Relaxed structures from a DFT study of AlCl3 adsorbed on Al/Ni-terminated NiAl(110) precovered with 7.5 Cl per nm²

They can include metastable forms and reference structures, such as a clean host or a free molecule. Learned potentials proposed many of the starting structures, and made any amorphous part.

A slab (Al33Cl10Ni32), relaxed in rev-vdW-DF2 with the first 32 atoms held:
75
Lattice="9.9787 0 0 -3.3262 9.408 0 0 0 25" pbc="T T F"
Ni 0 0 6
Al 2.495 0 6
Ni 4.989 0 6
Al 7.484 0 6
Al -0.832 2.352 6
Ni 1.663 2.352 6
Al 4.158 2.352 6
Ni 6.652 2.352 6
Ni -1.663 4.704 6
Al 0.832 4.704 6
Ni 3.326 4.704 6
Al 5.821 4.704 6
Al -2.495 7.056 6
Ni 0 7.056 6
Al 2.495 7.056 6
Ni 4.989 7.056 6
Al 0.832 1.176 8.037
Ni 3.326 1.176 8.037
Al 5.821 1.176 8.037
Ni 8.316 1.176 8.037
Ni 0 3.528 8.037
Al 2.495 3.528 8.037
Ni 4.989 3.528 8.037
Al 7.484 3.528 8.037
Al -0.832 5.88 8.037
Ni 1.663 5.88 8.037
Al 4.158 5.88 8.037
Ni 6.653 5.88 8.037
Ni -1.663 8.232 8.037
Al 0.832 8.232 8.037
Ni 3.326 8.232 8.037
Al 5.821 8.232 8.037
Al 7.488 0.009 9.986
Al 4.163 2.349 9.971
Al -0.825 2.353 10.029
Al 0.817 4.687 10.005
Al 5.836 4.732 10.024
Al 2.479 7.052 9.994
Al -0.842 9.389 10.02
Ni 4.977 0.005 10.098
Ni 1.666 2.337 10.109
Ni 3.33 4.708 10.102
Ni -0.023 7.035 10.138
Al -2.483 7.065 10.054
Ni 4.993 7.094 10.145
Ni 6.652 9.397 10.111
Ni 6.68 2.378 10.151
Ni -1.661 4.711 10.213
Ni 4.94 3.548 11.84
Ni 3.362 8.191 11.838
Ni 3.31 1.188 11.87
Ni 8.242 1.185 11.896
Ni -0.049 3.562 11.923
Ni 1.571 5.904 11.87
Ni 6.74 5.86 11.956
Al 5.821 1.147 12.133
Al 2.447 3.551 12.138
Ni -1.66 8.27 12.064
Al 0.852 1.125 12.174
Al 4.139 5.882 12.173
Al 0.769 8.258 12.163
Al 5.88 8.198 12.262
Al 7.483 3.52 12.367
Al -0.832 5.927 12.399
Cl 4.413 2.272 13.716
Cl 8.683 0.265 13.935
Cl 0.849 2.669 13.918
Cl 2.554 5.276 13.891
Cl 5.606 6.166 13.936
Cl 2.33 8.602 13.879
Cl 7.406 3.318 14.53
Al -1.521 8.201 14.601
Cl -0.579 6.075 14.714
Cl 3.118 0.128 15.64
Cl 6.927 7.95 16.088

A slab (Al33Cl10Ni32), relaxed in rev-vdW-DF2 with the first 32 atoms held:
75
Lattice="9.9787 0 0 -3.3262 9.408 0 0 0 25" pbc="T T F"
Ni 0 0 6
Al 2.495 0 6
Ni 4.989 0 6
Al 7.484 0 6
Al -0.832 2.352 6
Ni 1.663 2.352 6
Al 4.158 2.352 6
Ni 6.652 2.352 6
Ni -1.663 4.704 6
Al 0.832 4.704 6
Ni 3.326 4.704 6
Al 5.821 4.704 6
Al -2.495 7.056 6
Ni 0 7.056 6
Al 2.495 7.056 6
Ni 4.989 7.056 6
Al 0.832 1.176 8.037
Ni 3.326 1.176 8.037
Al 5.821 1.176 8.037
Ni 8.316 1.176 8.037
Ni 0 3.528 8.037
Al 2.495 3.528 8.037
Ni 4.989 3.528 8.037
Al 7.484 3.528 8.037
Al -0.832 5.88 8.037
Ni 1.663 5.88 8.037
Al 4.158 5.88 8.037
Ni 6.653 5.88 8.037
Ni -1.663 8.232 8.037
Al 0.832 8.232 8.037
Ni 3.326 8.232 8.037
Al 5.821 8.232 8.037
Al 2.494 0 9.976
Al 7.488 0.02 9.992
Al -0.828 2.369 10.011
Al 4.167 2.367 10.018
Al 0.829 4.689 10.018
Al 2.49 7.047 9.981
Al 7.466 7.043 10.03
Ni 0.005 0.012 10.144
Ni 4.982 0.015 10.081
Ni 1.657 2.342 10.133
Ni 6.667 2.383 10.126
Ni 3.339 4.696 10.103
Al 5.818 4.692 10.057
Ni -0.021 7.014 10.136
Ni 4.97 7.049 10.14
Ni 8.308 4.702 10.21
Ni 3.387 8.205 11.822
Ni 3.325 1.186 11.87
Ni 8.242 1.252 11.885
Ni -0.061 3.572 11.923
Ni 1.639 5.915 11.869
Ni -1.643 8.25 11.86
Ni 6.711 5.809 11.96
Al 5.77 1.215 12.148
Ni 4.957 3.502 12.065
Al 0.863 8.232 12.089
Al 0.785 1.215 12.228
Al 2.542 3.527 12.185
Al 4.219 5.833 12.226
Al 5.808 8.251 12.192
Al 7.436 3.518 12.399
Al -0.809 5.898 12.378
Cl 2.282 0.069 13.742
Cl 2.406 8.924 13.839
Cl 8.991 0.537 13.925
Cl 0.995 3.066 13.927
Cl 2.67 5.785 13.907
Cl 6.092 6.788 13.946
Cl -0.581 6.21 14.521
Al 5.087 3.431 14.602
Cl 7.412 3.339 14.721
Cl 4.308 1.722 15.632
Cl 4.774 4.949 16.092

A slab (Al33Cl10Ni32), relaxed in rev-vdW-DF2 with the first 32 atoms held:
75
Lattice="9.9787 0 0 -3.3262 9.408 0 0 0 25" pbc="T T F"
Ni 0 0 6
Al 2.495 0 6
Ni 4.989 0 6
Al 7.484 0 6
Al -0.832 2.352 6
Ni 1.663 2.352 6
Al 4.158 2.352 6
Ni 6.652 2.352 6
Ni -1.663 4.704 6
Al 0.832 4.704 6
Ni 3.326 4.704 6
Al 5.821 4.704 6
Al -2.495 7.056 6
Ni 0 7.056 6
Al 2.495 7.056 6
Ni 4.989 7.056 6
Al 0.832 1.176 8.037
Ni 3.326 1.176 8.037
Al 5.821 1.176 8.037
Ni 8.316 1.176 8.037
Ni 0 3.528 8.037
Al 2.495 3.528 8.037
Ni 4.989 3.528 8.037
Al 7.484 3.528 8.037
Al -0.832 5.88 8.037
Ni 1.663 5.88 8.037
Al 4.158 5.88 8.037
Ni 6.653 5.88 8.037
Ni -1.663 8.232 8.037
Al 0.832 8.232 8.037
Ni 3.326 8.232 8.037
Al 5.821 8.232 8.037
Al 2.495 -0.001 10.028
Al 7.484 -0.001 10.016
Al -0.825 2.354 10.001
Al 4.18 2.374 10.036
Al 0.832 4.704 9.991
Al 7.463 7.033 10.036
Al 2.489 7.053 10.001
Ni 4.976 0.002 10.118
Ni 1.665 2.362 10.114
Ni 6.671 2.354 10.099
Ni 3.34 4.693 10.108
Al 5.821 4.703 10.066
Ni 8.302 4.714 10.108
Ni -0.001 7.045 10.114
Ni 4.971 7.052 10.099
Ni -3.312 9.404 10.119
Ni 3.392 1.182 11.907
Ni 8.275 1.24 11.907
Ni 0.051 3.513 11.878
Ni 1.614 5.893 11.878
Ni -1.728 8.224 11.907
Ni 3.369 8.165 11.907
Ni 5.045 3.518 12.049
Al 5.838 1.151 12.139
Al 7.504 3.543 12.143
Al 4.139 5.863 12.143
Ni 6.598 5.887 12.05
Al 5.806 8.254 12.14
Al 0.83 1.177 12.18
Al 2.5 3.526 12.166
Al -0.836 5.88 12.166
Al 0.834 8.229 12.181
Cl -0.926 4.091 13.946
Cl 2.592 5.314 13.947
Cl 9.115 0.422 13.962
Cl 2.312 1.743 13.973
Cl -0.65 7.662 13.973
Cl 2.527 8.979 13.961
Cl 5.304 3.077 14.486
Cl 6.338 6.317 14.493
Al 5.824 4.693 15.945
Cl 7.526 4.11 17.035
Cl 4.125 5.264 17.045

A slab (Al33Cl10Ni32), relaxed in rev-vdW-DF2 with the first 32 atoms held:
75
Lattice="9.9787 0 0 -3.3262 9.408 0 0 0 25" pbc="T T F"
Ni 0 0 6
Al 2.495 0 6
Ni 4.989 0 6
Al 7.484 0 6
Al -0.832 2.352 6
Ni 1.663 2.352 6
Al 4.158 2.352 6
Ni 6.652 2.352 6
Ni -1.663 4.704 6
Al 0.832 4.704 6
Ni 3.326 4.704 6
Al 5.821 4.704 6
Al -2.495 7.056 6
Ni 0 7.056 6
Al 2.495 7.056 6
Ni 4.989 7.056 6
Al 0.832 1.176 8.037
Ni 3.326 1.176 8.037
Al 5.821 1.176 8.037
Ni 8.316 1.176 8.037
Ni 0 3.528 8.037
Al 2.495 3.528 8.037
Ni 4.989 3.528 8.037
Al 7.484 3.528 8.037
Al -0.832 5.88 8.037
Ni 1.663 5.88 8.037
Al 4.158 5.88 8.037
Ni 6.653 5.88 8.037
Ni -1.663 8.232 8.037
Al 0.832 8.232 8.037
Ni 3.326 8.232 8.037
Al 5.821 8.232 8.037
Al 7.487 0.025 9.984
Al 4.163 2.327 10.034
Al -0.819 2.365 9.989
Al 0.833 4.685 9.994
Al 5.828 4.723 10.03
Al 2.478 7.028 9.999
Al -2.492 7.068 10.04
Al -0.824 9.397 10.039
Ni 1.69 2.316 10.104
Ni 6.668 2.37 10.12
Ni 3.342 4.689 10.134
Ni -0.017 7.037 10.103
Ni 4.98 7.105 10.126
Ni 1.643 9.4 10.12
Ni 6.656 9.394 10.113
Ni -1.664 4.732 10.197
Ni 3.389 8.189 11.808
Ni 8.258 1.264 11.857
Ni -0.033 3.548 11.865
Ni 4.938 3.556 11.911
Ni 1.554 5.865 11.894
Ni 6.648 5.924 11.922
Ni 3.329 1.147 12.004
Ni -1.657 8.258 12.048
Al 0.829 1.136 12.14
Al 5.821 1.159 12.168
Al 2.487 3.515 12.17
Al 4.141 5.895 12.209
Al 0.811 8.191 12.159
Al 7.483 3.573 12.285
Al -0.857 5.95 12.324
Al 5.853 8.274 12.322
Cl 2.471 8.689 13.825
Cl 8.654 0.491 13.933
Cl 0.829 2.743 13.85
Cl 2.592 5.305 13.917
Cl 5.83 2.82 13.95
Cl 5.585 6.521 14.023
Cl -1.622 4.763 14.19
Cl 3.3 1.048 14.438
Al -1.234 8.521 14.503
Cl 0.164 7.127 15.402
Cl -2.655 8.812 16.071

A slab (Al33Cl10Ni32), relaxed in rev-vdW-DF2 with the first 32 atoms held:
75
Lattice="9.9787 0 0 -3.3262 9.408 0 0 0 25" pbc="T T F"
Ni 0 0 6
Al 2.495 0 6
Ni 4.989 0 6
Al 7.484 0 6
Al -0.832 2.352 6
Ni 1.663 2.352 6
Al 4.158 2.352 6
Ni 6.652 2.352 6
Ni -1.663 4.704 6
Al 0.832 4.704 6
Ni 3.326 4.704 6
Al 5.821 4.704 6
Al -2.495 7.056 6
Ni 0 7.056 6
Al 2.495 7.056 6
Ni 4.989 7.056 6
Al 0.832 1.176 8.037
Ni 3.326 1.176 8.037
Al 5.821 1.176 8.037
Ni 8.316 1.176 8.037
Ni 0 3.528 8.037
Al 2.495 3.528 8.037
Ni 4.989 3.528 8.037
Al 7.484 3.528 8.037
Al -0.832 5.88 8.037
Ni 1.663 5.88 8.037
Al 4.158 5.88 8.037
Ni 6.653 5.88 8.037
Ni -1.663 8.232 8.037
Al 0.832 8.232 8.037
Ni 3.326 8.232 8.037
Al 5.821 8.232 8.037
Al 2.495 0.016 10.008
Al 7.488 0.013 9.998
Al 4.17 2.388 10.042
Al 9.146 2.352 10.015
Al 0.815 4.7 10.007
Al 5.806 4.684 10.031
Al 7.477 7.036 10.007
Al 2.482 7.071 9.991
Ni 0.011 0.003 10.122
Ni 1.653 2.37 10.141
Ni 3.293 4.721 10.075
Ni 4.989 7.034 10.086
Ni -0.023 7.068 10.132
Ni 4.998 0.037 10.152
Ni 6.646 2.362 10.174
Ni 8.296 4.67 10.153
Ni 3.272 8.277 11.844
Ni 8.244 1.228 11.889
Ni 3.332 1.252 11.895
Ni -0.071 3.58 11.931
Ni 1.705 5.856 11.866
Ni 6.586 5.86 11.91
Ni -1.694 8.23 11.875
Ni 4.98 3.589 12.082
Al 5.765 8.243 12.121
Al 0.805 1.202 12.189
Al 2.554 3.551 12.237
Al 4.158 5.814 12.153
Al -0.814 5.88 12.161
Al 0.822 8.268 12.165
Al 5.765 1.233 12.33
Al 7.439 3.521 12.345
Cl 2.42 0.239 13.782
Cl -2.257 6.574 13.836
Cl 4.148 7.37 13.82
Cl 9.215 0.545 13.892
Cl 0.972 6.723 13.927
Cl 0.995 3.336 13.96
Cl 5.722 0.496 14.394
Al 5.19 3.897 14.594
Cl 7.473 3.343 14.675
Cl 3.772 2.73 15.695
Cl 5.41 5.575 15.932

A slab (Al32Cl7Ni32), relaxed in rev-vdW-DF2 with the first 32 atoms held:
71
Lattice="9.9787 0 0 -3.3262 9.408 0 0 0 25" pbc="T T F"
Ni 0 0 6
Al 2.495 0 6
Ni 4.989 0 6
Al 7.484 0 6
Al -0.832 2.352 6
Ni 1.663 2.352 6
Al 4.158 2.352 6
Ni 6.652 2.352 6
Ni -1.663 4.704 6
Al 0.832 4.704 6
Ni 3.326 4.704 6
Al 5.821 4.704 6
Al -2.495 7.056 6
Ni 0 7.056 6
Al 2.495 7.056 6
Ni 4.989 7.056 6
Al 0.832 1.176 8.037
Ni 3.326 1.176 8.037
Al 5.821 1.176 8.037
Ni 8.316 1.176 8.037
Ni 0 3.528 8.037
Al 2.495 3.528 8.037
Ni 4.989 3.528 8.037
Al 7.484 3.528 8.037
Al -0.832 5.88 8.037
Ni 1.663 5.88 8.037
Al 4.158 5.88 8.037
Ni 6.653 5.88 8.037
Ni -1.663 8.232 8.037
Al 0.832 8.232 8.037
Ni 3.326 8.232 8.037
Al 5.821 8.232 8.037
Al 7.491 0.004 10.014
Ni 6.668 2.329 10.038
Al -0.824 2.36 10.013
Al 4.16 2.355 9.998
Al 0.841 4.698 10.039
Al 5.833 4.707 10.021
Al 7.468 7.041 10.046
Al 2.485 7.054 10.01
Al -0.825 9.403 9.99
Ni 4.989 0.009 10.11
Ni 1.673 2.353 10.093
Ni 3.338 4.725 10.108
Ni 6.646 9.389 10.113
Ni -1.64 4.729 10.153
Ni -0.015 7.032 10.166
Ni 4.958 7.055 10.154
Ni 3.34 1.214 11.886
Ni 8.256 1.248 11.924
Ni 4.965 3.517 11.908
Ni -0.065 3.556 11.932
Ni 1.612 5.935 11.932
Ni 3.362 8.225 11.878
Ni -1.701 8.278 11.887
Ni 6.672 5.801 11.97
Al 0.797 1.205 12.106
Al 7.434 3.508 12.128
Al 5.787 1.239 12.192
Al 2.535 3.525 12.161
Al 0.854 8.247 12.153
Al 5.829 8.2 12.22
Al 4.174 5.867 12.256
Al -0.854 5.881 12.376
Cl -0.64 9.18 13.799
Cl 9.085 0.391 13.946
Cl 1.042 2.86 13.906
Cl 2.652 5.606 13.99
Cl 5.836 6.49 14.024
Cl 2.59 9.044 13.963
Cl -0.804 5.828 14.561
